Relaxed structures from a DFT study of a Si dangling bond (backed by three O) near the interface of SiO2 on Si(001) (model 2)

They can include metastable forms and reference structures, such as a clean host or a free molecule. Learned potentials proposed many of the starting structures, and made any amorphous part.

A reaction's end (H8NO84Si167, net moment 1 μB), relaxed in r2SCAN:
260
Lattice="12.1738 0 0 0 12.1738 0 0.0833 -0.0539 29.9199" pbc="T T T"
H 12.139 8.195 0.067
Si 9.073 6.94 0.191
Si 4.1 5.246 0.643
Si 7.02 10.736 0.555
O 7.856 7.912 0.675
Si 0.935 0.407 0.823
O 8.634 5.552 0.903
O 3.857 6.795 1.046
H 3.543 1.233 1.114
Si 11.168 7.755 1.085
O 2.046 11.421 1.144
Si 4.928 1.765 1.215
Si 10.072 3.001 1.156
Si 0.029 4.093 1.25
Si 10.908 11.645 1.272
Si 7.321 8.829 1.945
O 2.993 9.101 1.882
Si 6.152 0.056 2.218
Si 8.737 4.603 2.238
Si 1.142 2.328 2.31
Si 4.739 3.766 2.357
Si 3.543 7.647 2.405
Si 9.93 1.137 2.523
Si 12.06 6.077 2.468
Si 10.996 9.651 2.467
Si 2.518 10.563 2.454
Si 6.736 4.283 3.528
Si 5.588 7.997 3.502
Si 7.928 0.659 3.65
Si 9.035 9.189 3.623
Si 4.356 11.501 3.615
Si 2.968 3.008 3.678
Si 1.801 6.681 3.704
Si 10.276 5.471 3.823
Si 0.64 10.222 3.828
Si 11.663 1.809 3.896
Si 6.13 6.13 4.896
Si 3.684 1.168 4.975
Si 7.31 2.487 4.986
Si 2.396 4.841 5.047
Si 9.643 7.357 5.05
Si 4.942 9.715 5.011
Si 8.494 10.991 5.023
Si 0.059 12.102 5.139
Si 10.975 3.663 5.157
Si 1.228 8.433 5.169
Si 5.492 1.836 6.348
Si 4.293 5.484 6.306
Si 1.904 0.567 6.42
Si 9.114 3.04 6.421
Si 7.857 6.708 6.402
Si 11.506 7.894 6.433
Si 3.109 9.1 6.401
Si 6.705 10.359 6.404
Si 10.339 11.541 6.404
Si 0.621 4.278 6.482
Si 6.101 0.017 7.733
Si 4.884 3.665 7.712
Si 3.685 7.278 7.741
Si 9.741 1.199 7.757
Si 1.253 2.405 7.766
Si 8.502 4.879 7.76
Si 12.147 6.095 7.814
Si 7.282 8.533 7.766
Si 10.942 9.733 7.781
Si 2.492 10.925 7.774
Si 7.925 0.589 9.106
Si 11.586 1.786 9.112
Si 3.07 3.045 9.109
Si 6.69 4.255 9.12
Si 10.32 5.468 9.148
Si 1.838 6.724 9.114
Si 5.469 7.922 9.128
Si 9.111 9.124 9.121
Si 0.626 10.34 9.11
Si 4.301 11.578 9.117
Si 2.447 4.884 10.447
Si 3.673 1.212 10.484
Si 7.292 2.396 10.459
Si 10.945 3.608 10.456
Si 6.102 6.105 10.47
Si 9.729 7.322 10.485
Si 1.23 8.543 10.499
Si 4.878 9.763 10.485
Si 8.53 10.951 10.485
Si 12.198 12.143 10.503
Si 9.119 2.97 11.807
Si 0.604 4.266 11.773
Si 4.276 5.49 11.809
Si 7.912 6.736 11.845
Si 11.548 7.947 11.844
Si 6.701 10.375 11.838
Si 1.864 0.576 11.862
Si 5.488 1.801 11.86
Si 3.05 9.193 11.854
Si 10.366 11.512 11.862
Si 1.257 2.459 13.115
Si 8.501 4.833 13.087
Si 12.126 6.081 13.123
Si 3.687 7.342 13.13
Si 9.715 1.145 13.2
Si 4.91 3.668 13.168
Si 7.35 8.604 13.212
Si 10.982 9.729 13.311
Si 2.437 10.952 13.33
Si 6.038 12.137 13.255
Si 11.611 1.812 14.421
Si 1.802 6.75 14.373
Si 3.082 3.056 14.483
Si 6.744 4.277 14.527
Si 10.273 5.437 14.456
Si 5.513 7.962 14.499
Si 7.873 0.533 14.59
Si 9.137 9.168 14.691
Si 0.609 10.35 14.743
Si 4.267 11.514 14.735
Si 2.546 4.995 15.683
Si 10.981 3.607 15.758
Si 6.347 6.212 15.815
Si 3.665 1.3 15.938
Si 7.406 2.456 15.854
Si 9.4 7.119 15.864
Si 12.178 0.157 15.969
Si 1.156 8.36 15.968
Si 4.846 9.575 16.093
Si 8.489 10.989 16.134
O 7.865 6.665 16.43
Si 0.613 4.492 16.935
Si 4.214 6.048 17.035
Si 11.483 7.295 17.121
Si 10.136 0.271 17.18
Si 5.553 2.01 17.177
Si 9.371 2.615 17.176
Si 1.802 0.921 17.328
Si 3.202 8.243 17.295
Si 6.732 9.96 17.511
O 12.124 5.861 17.587
O 5.292 3.342 18.076
O 5.993 0.856 18.225
H 2.173 11.966 18.22
Si 1.446 3.005 18.497
O 11.328 8.084 18.527
O 9.177 3.405 18.63
Si 4.248 4.412 18.702
O 2.991 8.578 18.897
O 2.868 3.616 19.043
Si 5.998 11.609 18.974
O 9.907 10.172 19.179
Si 7.258 8.403 19.323
Si 10.563 11.646 19.306
O 8.812 7.859 19.396
O 6.222 7.142 19.464
Si 10.226 8.643 19.544
O 4.539 11.398 19.653
O 0.431 2.907 19.761
O 12.109 11.632 19.834
O 4.862 4.951 20.097
Si 8.897 3.269 20.227
O 7.108 11.698 20.164
O 7.883 2.026 20.443
O 9.711 0.197 20.476
Si 2.928 8.369 20.507
H 7.04 9.215 20.544
Si 5.361 6.389 20.639
O 2.324 0.041 20.848
Si 8.172 0.5 20.847
O 8.205 4.542 20.947
O 1.423 7.966 20.945
O 10.288 2.952 20.99
O 4.047 7.286 20.979
O 10.934 8.636 20.985
Si 3.667 11.304 21.009
Si 11.876 2.754 21.187
O 3.261 9.763 21.242
Si 0.741 12.088 21.182
O 0.108 1.291 21.742
Si 12.177 7.904 21.724
O 11.741 6.353 21.793
O 6.307 6.061 21.916
O 0.171 3.836 22.274
Si 7.31 4.828 22.296
O 0.606 10.975 22.322
O 4.571 11.786 22.254
N 8.006 0.288 22.54
O 6.536 3.484 22.745
Si 12.025 5.263 22.942
H 7.674 11.572 22.888
H 6.891 1.271 23.004
H 8.8 0.58 23.096
O 0.067 8.616 23.188
O 8.253 5.263 23.548
Si 12.179 10.188 23.584
O 1.143 5.779 23.738
Si 4.542 0.027 23.821
O 10.668 10.741 23.828
O 4.77 1.61 23.95
Si 6.117 2.545 24.049
O 10.813 5.248 23.989
O 3.089 11.804 24.405
Si 9.405 4.778 24.582
O 5.698 11.41 24.634
O 9.488 3.155 24.681
O 8.175 10.608 24.814
O 5.571 6.368 24.934
O 0.911 10.439 24.907
O 5.514 3.741 25.019
O 3.232 5.178 25.011
O 6.263 8.886 24.977
O 7.258 1.911 25.092
Si 9.696 11.082 25.081
O 9.6 0.533 25.235
Si 1.656 5.378 25.203
Si 6.68 10.387 25.388
Si 8.811 1.944 25.515
Si 4.758 5.061 25.452
Si 2.346 10.909 25.513
O 0.976 3.953 25.623
Si 6.017 7.585 25.889
O 3.272 9.644 25.913
O 9.201 5.443 26.05
O 1.288 6.594 26.218
O 10.282 10.174 26.271
O 2.88 2.367 26.632
O 7.371 7.228 26.698
O 0.433 1.526 26.821
Si 1.36 2.882 26.787
O 2.13 11.711 26.895
O 4.855 7.884 26.976
O 6.644 10.531 27.013
O 8.95 2.282 27.08
H 3.638 2.71 27.117
O 4.743 5.138 27.077
Si 8.277 6.012 27.254
Si 3.714 8.96 27.324
O 12.011 8.484 27.505
Si 1.08 7.403 27.608
Si 11.124 9.854 27.606
Si 0.896 0.211 27.683
O 7.314 4.8 27.756
O 11.998 11.191 27.885
O 2.414 8.257 27.979
O 5.431 2.908 28.068
Si 5.773 4.5 28.125
O 1.098 3.672 28.159
O 5.481 0.281 28.294
O 4.39 10.039 28.343
Si 5.802 10.856 28.39
O 9.284 0.134 28.508
O 9.147 6.594 28.5
Si 8.919 1.714 28.571
O 0.878 6.255 28.749
O 10.002 9.764 28.798
Si 5.868 1.674 29.032
O 1.27 0.737 29.173
O 7.466 1.819 29.262
Si 1.289 4.766 29.309
O 9.904 2.609 29.477
O 5.478 5.126 29.581
Si 9.386 11.082 29.605
O 2.868 4.715 29.738

A reaction's end (H8NO84Si167, net moment 1 μB), relaxed in r2SCAN:
260
Lattice="12.1738 0 0 0 12.1738 0 0.0833 -0.0539 29.9199" pbc="T T T"
H 12.113 8.174 0.057
Si 9.068 6.956 0.222
Si 7.023 10.756 0.565
Si 4.104 5.241 0.682
O 7.852 7.949 0.656
Si 0.939 0.418 0.833
O 8.587 5.576 0.916
O 3.838 6.794 1.049
H 3.502 1.242 1.125
Si 10.054 3.014 1.086
Si 11.163 7.754 1.103
O 2.043 11.421 1.136
Si 4.887 1.765 1.244
Si 0.019 4.088 1.231
Si 10.912 11.653 1.263
O 2.982 9.101 1.871
Si 7.313 8.841 1.95
Si 6.135 0.061 2.229
Si 8.729 4.595 2.228
Si 1.134 2.334 2.313
Si 4.731 3.765 2.389
Si 3.533 7.652 2.41
Si 9.913 1.159 2.479
Si 12.055 6.065 2.467
Si 10.99 9.661 2.465
Si 2.509 10.562 2.453
Si 6.741 4.276 3.535
Si 5.582 8.001 3.499
Si 7.926 0.666 3.638
Si 9.028 9.192 3.62
Si 4.342 11.497 3.62
Si 2.953 3.007 3.696
Si 1.795 6.678 3.707
Si 10.266 5.462 3.816
Si 0.633 10.225 3.828
Si 11.637 1.815 3.879
Si 6.125 6.13 4.889
Si 3.674 1.164 4.981
Si 7.305 2.483 4.989
Si 9.641 7.353 5.041
Si 4.936 9.712 5.012
Si 8.489 10.997 5.015
Si 2.388 4.844 5.057
Si 0.044 12.107 5.131
Si 10.963 3.662 5.157
Si 1.217 8.433 5.169
Si 4.29 5.485 6.306
Si 1.888 0.566 6.419
Si 5.485 1.833 6.35
Si 9.107 3.037 6.426
Si 7.855 6.706 6.395
Si 11.499 7.889 6.435
Si 3.101 9.098 6.399
Si 6.702 10.363 6.399
Si 10.332 11.541 6.404
Si 0.61 4.274 6.485
Si 6.096 0.014 7.735
Si 4.879 3.665 7.714
Si 3.679 7.275 7.741
Si 9.736 1.198 7.759
Si 1.246 2.401 7.767
Si 8.499 4.878 7.759
Si 12.142 6.093 7.816
Si 7.281 8.534 7.759
Si 10.937 9.731 7.778
Si 2.48 10.922 7.771
Si 7.92 0.585 9.108
Si 11.58 1.783 9.114
Si 3.065 3.043 9.108
Si 6.686 4.253 9.12
Si 10.316 5.465 9.148
Si 1.835 6.721 9.115
Si 5.466 7.921 9.123
Si 9.107 9.123 9.119
Si 0.619 10.337 9.109
Si 4.291 11.575 9.114
Si 2.445 4.88 10.446
Si 3.666 1.209 10.482
Si 7.289 2.393 10.458
Si 10.941 3.607 10.459
Si 6.098 6.104 10.467
Si 9.726 7.32 10.485
Si 1.225 8.54 10.499
Si 4.875 9.76 10.478
Si 8.527 10.949 10.484
Si 12.192 12.138 10.504
Si 9.116 2.969 11.807
Si 0.601 4.265 11.774
Si 4.274 5.485 11.807
Si 7.91 6.732 11.842
Si 11.546 7.943 11.847
Si 3.049 9.188 11.848
Si 6.697 10.37 11.835
Si 1.858 0.57 11.862
Si 5.482 1.798 11.856
Si 10.361 11.509 11.861
Si 1.256 2.456 13.113
Si 8.504 4.831 13.087
Si 12.121 6.077 13.125
Si 3.686 7.337 13.127
Si 9.711 1.143 13.197
Si 4.909 3.667 13.169
Si 7.348 8.6 13.21
Si 10.982 9.724 13.308
Si 2.436 10.947 13.323
Si 6.032 12.131 13.25
Si 11.604 1.817 14.419
Si 1.802 6.745 14.372
Si 3.082 3.051 14.482
Si 6.742 4.282 14.525
Si 10.268 5.437 14.463
Si 5.513 7.948 14.496
Si 7.866 0.529 14.584
Si 9.144 9.149 14.685
Si 0.612 10.341 14.737
Si 4.264 11.506 14.734
Si 2.541 4.985 15.682
Si 7.396 2.454 15.842
Si 10.965 3.605 15.77
Si 6.349 6.21 15.82
Si 3.664 1.294 15.937
Si 9.402 7.113 15.877
Si 12.186 0.153 15.954
Si 1.16 8.356 15.968
Si 4.842 9.563 16.084
Si 8.49 10.975 16.113
O 7.863 6.667 16.453
Si 0.605 4.494 16.928
Si 4.217 6.036 17.026
Si 10.128 0.267 17.142
Si 11.486 7.293 17.119
Si 5.549 2.011 17.169
Si 9.351 2.592 17.167
Si 1.8 0.925 17.325
Si 3.206 8.224 17.282
Si 6.74 9.938 17.489
O 12.126 5.86 17.598
O 5.291 3.322 18.105
O 6.015 0.86 18.226
H 2.17 11.977 18.227
Si 1.448 3.015 18.487
O 11.34 8.071 18.542
O 9.122 3.324 18.665
Si 4.249 4.41 18.7
O 2.991 8.551 18.897
Si 5.987 11.592 18.924
O 2.864 3.625 19.057
O 9.928 10.174 19.183
Si 7.264 8.408 19.325
Si 10.584 11.649 19.25
O 8.82 7.87 19.427
O 6.245 7.137 19.503
Si 10.241 8.642 19.546
O 4.535 11.38 19.619
O 0.435 2.925 19.766
O 12.118 11.67 19.815
O 4.869 4.943 20.106
O 7.075 11.705 20.166
Si 8.904 3.258 20.26
O 9.709 0.186 20.448
Si 2.93 8.349 20.498
H 7.043 9.226 20.547
O 7.873 2.033 20.608
Si 5.362 6.378 20.649
Si 8.177 0.486 20.77
O 2.346 0.051 20.85
O 10.296 2.941 21.014
O 8.219 4.541 20.972
O 4.054 7.28 20.999
O 1.43 7.954 20.963
O 10.943 8.658 20.997
Si 3.669 11.283 20.973
Si 11.893 2.768 21.188
O 3.25 9.754 21.228
Si 0.756 12.111 21.157
O 0.128 1.304 21.747
Si 12.182 7.92 21.732
O 11.73 6.374 21.814
O 6.296 6.033 21.947
O 4.602 11.732 22.219
O 0.166 3.85 22.287
Si 7.32 4.824 22.308
O 0.601 10.983 22.282
N 8.152 0.018 22.528
O 6.548 3.45 22.742
H 7.552 11.384 22.692
H 9.103 11.901 22.776
Si 12.032 5.281 22.951
H 7.858 0.729 23.212
O 0.077 8.643 23.199
O 8.243 5.209 23.59
Si 12.207 10.22 23.567
O 1.159 5.79 23.739
Si 4.615 0.005 23.769
O 4.978 1.576 23.764
O 10.684 10.787 23.816
O 10.817 5.279 24.002
Si 6.103 2.672 24.09
O 3.179 11.883 24.432
Si 9.431 4.796 24.624
O 5.795 11.405 24.56
O 7.378 1.831 24.714
O 9.561 3.179 24.774
O 8.23 10.605 24.846
O 0.963 10.518 24.863
O 3.25 5.18 25.016
O 5.608 6.346 24.977
O 6.305 8.881 24.964
O 5.529 3.738 25.133
Si 9.749 11.079 25.121
Si 1.666 5.385 25.205
O 9.647 0.532 25.262
Si 6.722 10.377 25.393
Si 8.833 1.927 25.478
Si 4.749 5.09 25.533
Si 2.39 10.967 25.506
O 0.977 3.959 25.605
Si 6.046 7.597 25.902
O 3.301 9.689 25.896
O 9.207 5.476 26.075
O 1.311 6.599 26.22
O 10.365 10.149 26.258
O 2.924 2.467 26.555
O 7.393 7.264 26.722
O 0.458 1.539 26.819
Si 1.379 2.9 26.776
O 2.163 11.758 26.888
O 8.672 2.215 27.042
O 4.862 7.911 26.952
O 6.639 10.552 27.001
O 4.728 5.16 27.143
H 3.611 2.611 27.215
Si 8.286 6.039 27.288
Si 3.729 8.993 27.312
O 12.038 8.477 27.519
Si 1.11 7.403 27.619
Si 11.163 9.85 27.631
Si 0.918 0.228 27.694
O 7.304 4.83 27.757
O 12.038 11.191 27.878
O 2.435 8.281 27.956
O 5.455 2.918 28.093
O 1.136 3.684 28.146
Si 5.778 4.512 28.179
O 5.486 0.304 28.275
O 4.401 10.063 28.333
Si 5.815 10.879 28.404
O 9.273 0.139 28.48
O 9.163 6.604 28.524
Si 8.851 1.703 28.563
O 0.93 6.255 28.754
O 10.01 9.781 28.782
Si 5.847 1.675 29.077
O 1.288 0.756 29.175
O 7.445 1.793 29.342
Si 1.318 4.76 29.322
O 9.869 2.643 29.384
O 5.5 5.13 29.632
Si 9.388 11.096 29.603
O 2.898 4.693 29.74

A reaction's end (H8NO84Si167, net moment 1 μB), relaxed in r2SCAN:
260
Lattice="12.1738 0 0 0 12.1738 0 0.0833 -0.0539 29.9199" pbc="T T T"
H 12.141 8.188 0.052
Si 9.081 6.948 0.196
Si 7.034 10.75 0.553
Si 4.117 5.252 0.653
O 7.867 7.936 0.651
Si 0.949 0.42 0.813
O 8.619 5.576 0.921
O 3.876 6.805 1.039
H 3.541 1.238 1.118
Si 10.078 3.015 1.125
Si 11.177 7.76 1.081
O 2.057 11.429 1.13
Si 4.926 1.769 1.22
Si 0.039 4.101 1.226
Si 10.923 11.656 1.26
Si 7.331 8.838 1.934
O 3.002 9.107 1.869
Si 6.159 0.063 2.215
Si 8.745 4.604 2.235
Si 1.149 2.339 2.298
Si 4.749 3.77 2.362
Si 3.554 7.656 2.397
Si 2.526 10.57 2.441
Si 9.937 1.151 2.498
Si 12.069 6.078 2.457
Si 11.007 9.66 2.455
Si 6.748 4.282 3.527
Si 5.599 8.003 3.492
Si 7.94 0.667 3.637
Si 9.046 9.193 3.61
Si 4.363 11.503 3.606
Si 2.973 3.013 3.674
Si 1.812 6.685 3.691
Si 10.288 5.471 3.815
Si 0.65 10.228 3.815
Si 11.667 1.818 3.879
Si 6.139 6.134 4.886
Si 3.691 1.17 4.966
Si 7.319 2.487 4.982
Si 2.404 4.847 5.039
Si 9.652 7.359 5.036
Si 4.952 9.719 5.001
Si 8.503 10.996 5.009
Si 10.984 3.665 5.15
Si 0.065 12.108 5.123
Si 1.237 8.437 5.154
Si 5.499 1.836 6.339
Si 4.302 5.487 6.295
Si 1.909 0.569 6.407
Si 9.122 3.043 6.414
Si 7.867 6.711 6.391
Si 11.515 7.897 6.418
Si 3.117 9.101 6.388
Si 6.715 10.363 6.392
Si 10.348 11.545 6.391
Si 0.63 4.28 6.473
Si 6.109 0.017 7.723
Si 9.75 1.201 7.745
Si 4.892 3.667 7.701
Si 3.692 7.279 7.73
Si 1.261 2.406 7.754
Si 8.51 4.882 7.75
Si 12.155 6.099 7.801
Si 7.29 8.536 7.754
Si 10.95 9.734 7.767
Si 2.499 10.925 7.76
Si 7.934 0.59 9.094
Si 11.594 1.788 9.098
Si 3.078 3.044 9.097
Si 6.697 4.258 9.109
Si 10.33 5.473 9.134
Si 1.845 6.724 9.101
Si 5.476 7.924 9.116
Si 9.12 9.125 9.108
Si 0.634 10.34 9.094
Si 4.307 11.577 9.104
Si 7.301 2.397 10.444
Si 10.956 3.613 10.44
Si 2.453 4.883 10.433
Si 3.68 1.21 10.47
Si 6.107 6.107 10.46
Si 9.736 7.323 10.474
Si 1.237 8.543 10.484
Si 4.883 9.763 10.474
Si 8.538 10.95 10.471
Si 0.03 12.142 10.485
Si 1.867 0.573 11.845
Si 5.497 1.798 11.842
Si 9.13 2.975 11.787
Si 0.613 4.265 11.763
Si 4.279 5.489 11.797
Si 7.919 6.736 11.834
Si 11.557 7.947 11.83
Si 3.054 9.193 11.843
Si 6.709 10.374 11.824
Si 10.375 11.508 11.846
Si 1.264 2.453 13.101
Si 4.918 3.663 13.149
Si 8.508 4.832 13.074
Si 12.135 6.083 13.109
Si 3.686 7.34 13.12
Si 9.726 1.148 13.172
Si 7.359 8.605 13.2
Si 6.045 12.136 13.239
Si 10.991 9.725 13.299
Si 2.434 10.951 13.317
Si 11.617 1.801 14.404
Si 10.283 5.44 14.438
Si 1.803 6.754 14.372
Si 3.094 3.046 14.463
Si 6.749 4.271 14.511
Si 5.518 7.958 14.48
Si 7.888 0.54 14.559
Si 9.147 9.17 14.68
Si 0.61 10.346 14.743
Si 4.266 11.51 14.712
Si 10.988 3.602 15.727
Si 2.562 4.986 15.657
Si 7.412 2.449 15.837
Si 6.358 6.208 15.793
Si 3.673 1.292 15.924
Si 9.408 7.118 15.853
Si 12.171 0.154 15.969
Si 1.15 8.357 15.982
Si 4.839 9.571 16.063
Si 8.503 11.007 16.102
O 7.876 6.65 16.415
Si 0.632 4.466 16.898
Si 4.229 6.036 17.011
Si 9.378 2.622 17.15
Si 11.478 7.265 17.136
Si 10.126 0.291 17.189
Si 5.566 1.983 17.168
Si 1.81 0.904 17.313
Si 3.213 8.225 17.284
Si 6.744 9.96 17.445
O 12.142 5.829 17.551
O 5.314 3.328 18.052
O 5.985 0.83 18.223
H 2.188 11.941 18.194
Si 1.462 2.99 18.471
O 9.194 3.421 18.601
O 11.295 7.952 18.591
Si 4.266 4.395 18.672
O 3.017 8.52 18.896
O 2.885 3.603 19.011
Si 6.019 11.568 18.951
O 10.005 10.158 19.073
Si 7.243 8.426 19.307
Si 10.557 11.661 19.322
O 6.267 7.132 19.548
O 8.796 7.921 19.528
Si 10.248 8.656 19.571
O 4.555 11.334 19.619
O 0.45 2.93 19.739
O 12.117 11.688 19.82
O 4.875 4.926 20.073
O 7.13 11.626 20.133
Si 8.913 3.21 20.189
O 7.913 1.96 20.354
O 9.688 0.092 20.542
Si 2.944 8.323 20.506
Si 5.369 6.341 20.668
O 2.362 0.021 20.811
Si 8.139 0.451 20.891
O 10.304 2.884 20.949
O 8.228 4.478 20.942
O 1.438 7.925 20.943
O 4.057 7.24 21.004
O 10.98 8.72 21
Si 3.686 11.258 20.975
Si 11.895 2.758 21.162
O 3.26 9.726 21.227
Si 0.778 12.109 21.157
O 0.187 1.323 21.739
Si 12.196 7.935 21.731
O 11.697 6.402 21.805
O 6.288 5.944 21.949
H 6.671 9.359 21.898
O 0.138 3.873 22.239
O 4.593 11.707 22.228
Si 7.348 4.753 22.291
O 0.642 10.993 22.294
N 7.83 0.322 22.539
H 6.55 9.044 22.565
O 6.647 3.362 22.757
Si 12.012 5.293 22.924
H 7.538 11.59 22.871
H 8.558 0.664 23.146
O 0.126 8.644 23.195
O 8.264 5.224 23.55
Si 12.228 10.223 23.569
O 1.149 5.792 23.705
Si 4.626 -0.001 23.77
O 4.967 1.566 23.784
O 10.715 10.763 23.815
O 10.825 5.274 24.003
Si 6.128 2.623 24.105
O 3.167 11.888 24.414
Si 9.427 4.781 24.592
O 5.732 11.386 24.642
O 9.535 3.163 24.708
O 8.216 10.601 24.819
O 0.973 10.506 24.879
O 7.299 1.894 24.971
O 5.471 3.763 25.034
O 3.224 5.236 25.016
O 5.596 6.368 24.961
O 6.31 8.877 24.991
Si 9.732 11.093 25.057
O 9.628 0.539 25.239
Si 1.639 5.41 25.182
Si 6.728 10.381 25.395
Si 8.832 1.939 25.491
Si 4.734 5.102 25.485
Si 2.402 10.974 25.496
O 0.964 3.982 25.601
Si 6.039 7.592 25.913
O 3.316 9.698 25.899
O 9.2 5.453 26.052
O 1.265 6.625 26.192
O 10.325 10.191 26.251
O 2.918 2.472 26.527
O 7.379 7.234 26.739
O 0.459 1.553 26.811
Si 1.38 2.913 26.755
O 2.17 11.763 26.886
O 4.857 7.9 26.97
O 6.675 10.531 27.019
O 8.863 2.273 27.062
O 4.737 5.15 27.104
H 3.625 2.632 27.161
Si 8.287 6.009 27.268
Si 3.728 8.993 27.308
O 12.02 8.5 27.506
Si 1.089 7.425 27.591
Si 11.145 9.877 27.596
Si 0.92 0.236 27.673
O 7.315 4.795 27.75
O 2.421 8.289 27.944
O 12.032 11.208 27.872
O 5.437 2.908 28.068
O 1.15 3.686 28.14
Si 5.777 4.5 28.138
O 5.504 0.291 28.282
O 4.409 10.055 28.34
Si 5.826 10.864 28.389
O 9.291 0.153 28.501
O 9.168 6.575 28.51
Si 8.904 1.726 28.563
O 0.916 6.269 28.73
O 10.017 9.789 28.78
Si 5.873 1.677 29.042
O 1.29 0.76 29.164
O 7.468 1.828 29.289
Si 1.316 4.78 29.295
O 9.901 2.64 29.44
O 5.5 5.122 29.596
Si 9.398 11.098 29.595
O 2.889 4.721 29.743
